Relaxed structures from a DFT study of a free-standing (112) film of 6 cation layers cut from anatase (I41/amd) TiO2; with 1 × (O added as a peroxide) on each face per 29 Å² cell

They can include metastable forms, forms that only their symmetry keeps from distorting, and reference structures, such as a clean host or a free molecule. Many lattices were held, and may come from another functional. Learned potentials proposed many of the starting structures, and made any amorphous part.

A film (26 O and 12 Ti atoms), relaxed in r2SCAN+rVV10:
38
Lattice="5.3382 0 0 0 5.4615 0 0 0 28.3" pbc="T T F"
O 1.828 3.03 6.999
O 1.377 0.156 7.396
O 3.079 2.665 7.652
Ti 1.453 1.617 8.364
Ti 2.454 4.382 8.419
O 2.617 0.665 9.436
O 1.409 3.522 9.512
O 5.277 1.504 9.582
O 4.108 4.227 9.584
Ti 4.055 0.417 10.649
Ti 5.243 3.166 10.678
O 3.948 2.163 11.593
O 0.013 4.891 11.631
O 2.708 0.061 12.045
O 1.267 2.783 12.071
Ti 2.609 1.786 12.994
Ti 1.377 4.517 12.995
O 1.352 0.774 13.988
O 2.67 3.512 13.964
O 4.02 1.491 14.313
O 0.001 4.215 14.336
Ti 5.278 0.479 15.307
Ti 4.047 3.209 15.305
O 3.937 4.943 16.23
O 0.039 2.204 16.254
O 1.28 0.102 16.707
O 2.683 2.836 16.668
Ti 2.575 4.56 17.622
Ti 1.387 1.848 17.65
O 2.61 0.762 18.718
O 1.44 3.499 18.717
O 4.079 4.204 18.788
O 5.287 1.599 18.863
Ti 4.124 0.647 19.936
Ti 5.124 3.345 19.881
O 0.412 5.061 20.648
O 4.049 2.108 20.905
O 4.498 4.696 21.301
